Relaxed structures: Cmcm InPO4(011) on F-43m ZnS(100)

1 cell of InPO4(011) on 4 of ZnS(100), with [100] along [001]; the film is strained by +2.8% and +0.8% in the plane and −1.0% along its normal. The learned potential PET-MAD placed the film on the substrate, for up to three pairs of terminations. DFT then relaxed up to 6 Å on each side of the interface, with the rest of the substrate held and the rest of the film rigid, and the same atoms of each slab alone.

The interface (14 In, 56 O, 14 P, 28 S and 28 Zn atoms), relaxed in r2SCAN+rVV10:
140
Lattice="3.7975 3.7975 0 -7.595 7.595 0 0 0 50.4" pbc="T T F"
S -0.005 1.899 6.58
S -3.802 5.696 6.58
Zn -0.004 0.452 8.19
Zn -0.002 3.349 8.188
Zn -3.801 4.25 8.19
Zn -3.8 7.146 8.188
S -1.902 3.8 9.452
S 1.893 3.801 9.453
S -5.699 7.598 9.452
S -1.905 7.598 9.453
Zn -1.876 5.699 10.806
Zn 1.87 5.699 10.807
Zn -5.673 9.497 10.806
Zn -1.927 9.497 10.807
S -0.003 1.899 12.133
S -3.8 5.696 12.133
S -0.003 5.697 12.162
S -3.8 9.494 12.162
Zn 0 0 13.489
Zn -3.798 3.798 13.489
Zn 0 3.798 13.489
Zn -3.798 7.595 13.489
S -1.899 3.797 14.831
S 1.899 3.797 14.831
S -5.696 7.595 14.831
S -1.899 7.595 14.831
Zn -1.899 1.899 16.174
Zn 1.899 1.899 16.174
Zn -5.696 5.696 16.174
Zn -1.899 5.696 16.174
S 0 1.899 17.516
S -3.798 5.696 17.516
S 0 5.696 17.516
S -3.798 9.494 17.516
Zn 0 0 18.859
Zn -3.798 3.798 18.859
Zn 0 3.798 18.859
Zn -3.798 7.595 18.859
S 1.88 3.77 20.17
S -1.917 3.855 20.214
S -5.669 7.589 20.19
S -1.886 7.583 20.226
Zn 1.798 5.697 21.445
Zn -5.617 5.702 21.537
Zn -1.882 5.731 21.634
Zn -5.679 9.487 21.551
S -0.101 1.725 22.692
S -3.712 9.53 22.84
S -3.785 5.698 23.01
S 0.037 5.677 23.004
Zn -0.231 3.55 23.942
Zn -4.058 7.668 24.205
Zn -3.486 3.851 24.369
Zn -3.733 11.188 24.434
S -5.886 8.738 25.115
S -1.586 3.792 25.692
O -5.554 5.766 25.985
O -3.217 7.515 26.036
O 2.816 3.632 26.082
O -0.735 7.248 26.069
P -1.916 8.163 26.569
In -5.234 7.613 27.12
In 0.79 6.185 27.247
P 2.789 3.616 27.594
O 1.739 4.602 28.123
O -1.961 8.253 28.08
O -7.208 7.821 28.2
O -5.18 9.808 28.171
O -0.916 5.637 28.631
O -2.881 3.996 28.67
O -4.265 6.853 28.745
O -0.554 3.134 28.761
P -1.43 4.283 29.223
In 0.857 1.846 29.658
In -1.014 7.566 29.753
P -4.4 7.092 30.237
O -5.426 8.124 30.647
O -1.585 4.44 30.723
O -2.997 7.513 30.803
O -4.791 5.699 30.858
O 1.244 3.458 31.149
O -0.747 1.476 31.152
O -0.069 6.623 31.315
O -3.926 10.441 31.307
P 2.643 3.872 31.742
In -0.707 3.421 32.278
In -2.605 9.118 32.278
P -0.259 6.768 32.815
O 2.466 4.053 33.238
O -1.282 7.799 33.25
O -2.661 3.391 33.395
O -0.655 5.366 33.401
O -6.051 6.955 33.714
O -4.255 8.774 33.711
O 0.214 2.493 33.873
O -3.635 6.337 33.862
P -4.654 7.372 34.295
In -2.307 5.023 34.831
In -4.207 10.719 34.832
P 0.038 2.673 35.369
O -0.984 3.704 35.803
O -4.832 7.553 35.791
O 1.434 3.094 35.948
O -0.358 1.271 35.954
O -3.958 4.679 36.265
O -1.956 6.658 36.268
O 0.46 6.039 36.416
O -3.286 9.791 36.426
P -0.559 7.074 36.849
In 1.788 4.726 37.385
In -3.909 6.623 37.386
P -3.462 9.971 37.922
O -0.737 7.255 38.345
O 3.108 3.403 38.355
O -5.862 6.592 38.53
O -3.881 8.574 38.531
O -1.619 2.544 38.784
O 0.173 4.334 38.787
O -2.964 5.683 38.941
O 0.802 1.91 39.043
P -0.235 2.95 39.408
In 0.247 6.266 39.866
In -5.503 8.218 40.074
P -3.13 5.849 40.432
O -0.448 3.159 40.883
O -4.142 6.854 40.935
O -3.514 4.44 41.001
O -1.724 6.239 41.002
O 1.076 5.434 41.497
O -7.037 7.797 41.648
O -5.082 9.752 41.648
O -2.656 9.166 42.017
In -1.256 7.778 42.381
P -3.741 10.253 42.382
In 0.398 2.313 42.58
P 1.014 5.495 43.031
O -0.059 6.571 43.491
O -1.414 2.106 43.571
O 0.602 4.125 43.571
O -3.971 10.484 43.814

The strained slab of Cmcm InPO4(011) alone (14 In, 56 O and 14 P atoms), relaxed in r2SCAN+rVV10:
84
Lattice="3.7975 3.7975 0 -7.595 7.595 0 0 0 32" pbc="T T F"
O -2.29 8.048 6.661
O -4.323 5.934 7.341
O 0.004 7.258 7.35
P -1.086 8.338 7.561
O -4.379 9.842 7.896
O 2.042 4.474 7.957
In -3.846 7.832 8.031
In 1.058 6.089 8.642
P 2.923 3.463 8.786
O -1.757 8.179 9.011
O -7.178 7.971 9.239
O -0.826 3.001 9.819
O -2.902 4.204 9.836
O -0.71 5.564 9.842
O -4.275 7.03 9.892
O 2.13 3.058 10.018
P -1.448 4.301 10.389
In 0.787 1.735 10.822
In -0.999 7.661 10.887
P -4.383 7.175 11.389
O -1.545 4.411 11.885
O -2.954 7.567 11.944
O -5.383 8.19 11.88
O -4.78 5.764 11.973
O -0.789 1.494 12.316
O 1.221 3.447 12.415
O -0.101 6.669 12.49
O -3.88 10.493 12.51
P 2.643 3.882 12.931
In -0.707 3.432 13.467
In -2.605 9.129 13.467
P -0.26 6.779 14.004
O 2.465 4.063 14.427
O -1.282 7.809 14.439
O -2.661 3.401 14.584
O -0.656 5.376 14.59
O -6.051 6.966 14.903
O -4.256 8.784 14.9
O 0.213 2.504 15.062
O -3.636 6.347 15.051
P -4.655 7.382 15.484
In -2.308 5.034 16.02
In -4.207 10.729 16.021
P 0.038 2.684 16.558
O -0.985 3.714 16.992
O -4.832 7.563 16.98
O -0.358 1.281 17.143
O 1.434 3.104 17.137
O -3.958 4.689 17.454
O -1.956 6.668 17.457
O 0.459 6.05 17.604
O -3.287 9.801 17.615
P -0.56 7.085 18.038
In 1.787 4.736 18.574
In -3.91 6.634 18.575
P -3.462 9.981 19.111
O 3.108 3.413 19.544
O -0.737 7.265 19.534
O -5.863 6.602 19.719
O -3.881 8.585 19.72
O -1.62 2.554 19.973
O 0.173 4.345 19.976
O -2.965 5.693 20.13
O 0.802 1.921 20.232
P -0.235 2.96 20.597
In 0.247 6.276 21.055
In -5.503 8.229 21.263
P -3.131 5.859 21.621
O -0.448 3.17 22.072
O -4.143 6.864 22.124
O -3.514 4.451 22.19
O -1.725 6.249 22.191
O 1.076 5.444 22.686
O -7.038 7.807 22.836
O -5.083 9.762 22.837
O -2.657 9.176 23.206
In -1.257 7.788 23.57
P -3.742 10.264 23.571
In 0.398 2.323 23.768
P 1.013 5.506 24.22
O -0.06 6.582 24.68
O -1.414 2.116 24.76
O 0.601 4.136 24.76
O -3.971 10.495 25.003

The interface (14 In, 56 O, 14 P, 28 S and 28 Zn atoms), relaxed in r2SCAN+rVV10:
140
Lattice="3.7975 3.7975 0 -7.595 7.595 0 0 0 50.4" pbc="T T F"
Zn 1.893 1.901 7.151
Zn -1.904 5.698 7.151
S 0.205 5.699 7.347
S -3.593 9.496 7.347
S -0.215 1.901 7.351
S -4.012 5.699 7.351
Zn -0.002 0.001 8.738
Zn -3.799 3.799 8.738
Zn -0.002 3.801 8.738
Zn -3.8 7.598 8.738
S -1.901 3.815 10.09
S 1.896 3.783 10.088
S -5.698 7.613 10.09
S -1.901 7.58 10.088
Zn -1.898 1.899 11.428
Zn 1.899 1.901 11.45
Zn -5.696 5.696 11.428
Zn -1.898 5.698 11.45
S 0 1.899 12.772
S -3.798 5.696 12.772
S 0 5.696 12.772
S -3.798 9.494 12.772
Zn 0 0 14.114
Zn -3.798 3.798 14.114
Zn 0 3.798 14.114
Zn -3.798 7.595 14.114
S -1.899 3.797 15.457
S 1.899 3.797 15.457
S -5.696 7.595 15.457
S -1.899 7.595 15.457
Zn -1.899 1.899 16.8
Zn 1.899 1.899 16.8
Zn -5.696 5.696 16.8
Zn -1.899 5.696 16.8
S 0 1.899 18.142
S -3.798 5.696 18.142
S 0 5.696 18.142
S -3.798 9.494 18.142
Zn 0.058 3.804 19.468
Zn -7.535 7.584 19.499
Zn -3.834 7.61 19.484
Zn -0.061 7.587 19.488
S -1.892 3.778 20.683
S 1.96 3.702 20.802
S -5.662 7.602 20.949
S -1.978 7.693 20.871
Zn -1.808 1.871 22.033
Zn -1.922 5.637 22.017
Zn 1.816 1.929 22.309
Zn -5.499 5.739 22.293
S 0.016 5.904 23.092
S -0.064 1.746 23.577
S -3.658 5.506 23.686
S -3.91 9.692 23.913
Zn -0.089 3.888 23.954
Zn -3.246 7.591 24.199
O -1.86 7.643 25.542
O -2.679 2.715 25.726
O 1.605 4.059 25.68
O -0.722 4.769 25.736
P 0.689 5.163 26.268
In -4.494 10.34 26.364
In -2.596 4.553 26.602
P -2.13 7.909 27
O -3.19 8.96 27.291
O -2.587 6.539 27.646
O -0.764 8.357 27.647
O 0.626 5.191 27.784
O -0.231 0.443 27.921
O 1.597 2.235 27.943
O -5.406 7.39 28.098
O -1.633 3.652 28.227
P -6.421 8.431 28.525
In 1.63 4.162 29.174
In -4.108 6.103 29.165
P -1.769 3.772 29.721
O 0.991 0.998 30.029
O -2.801 4.799 30.175
O -2.159 2.365 30.306
O -0.364 4.159 30.313
O -5.754 5.761 30.571
O -3.76 7.754 30.573
O 2.542 3.247 30.735
O -1.333 7.133 30.708
P -2.353 8.153 31.155
In -0.006 5.804 31.691
In -5.703 7.702 31.692
P 2.339 3.454 32.229
O 1.317 4.485 32.663
O -2.531 8.334 32.651
O -0.062 0.077 32.808
O 1.943 2.052 32.814
O -3.452 3.641 33.128
O -1.657 5.46 33.125
O -1.037 3.023 33.275
O -4.782 6.774 33.286
P -2.056 4.058 33.709
In 0.291 1.709 34.245
In -1.608 7.404 34.245
P -4.958 6.954 34.782
O -2.233 4.239 35.205
O -5.981 7.985 35.217
O -5.354 5.552 35.368
O -3.562 7.374 35.362
O -1.359 1.365 35.678
O 0.643 3.344 35.681
O -0.688 6.477 35.84
O -4.537 10.32 35.829
P 2.039 3.76 36.263
In -1.311 3.309 36.799
In -3.209 9.007 36.799
P -0.863 6.657 37.336
O 1.862 3.941 37.759
O -1.888 7.684 37.768
O -3.264 3.278 37.943
O -1.282 5.26 37.945
O -6.616 6.824 38.197
O -4.823 8.615 38.201
O -0.366 2.369 38.354
O -4.194 6.191 38.456
P -5.231 7.231 38.821
In 2.846 2.951 39.28
In -2.904 4.904 39.487
P -0.532 2.535 39.845
O -1.544 3.54 40.348
O -5.444 7.44 40.297
O -0.915 1.126 40.414
O 0.874 2.925 40.415
O -3.92 9.715 40.91
O -4.439 4.483 41.061
O -2.484 6.438 41.062
O -0.058 5.852 41.431
In 1.342 4.464 41.794
P -1.143 6.939 41.796
In -4.598 6.594 41.993
P -3.983 9.776 42.445
O 2.539 3.257 42.905
O -4.395 8.406 42.984
O -2.613 10.184 42.985
O -1.372 7.17 43.228
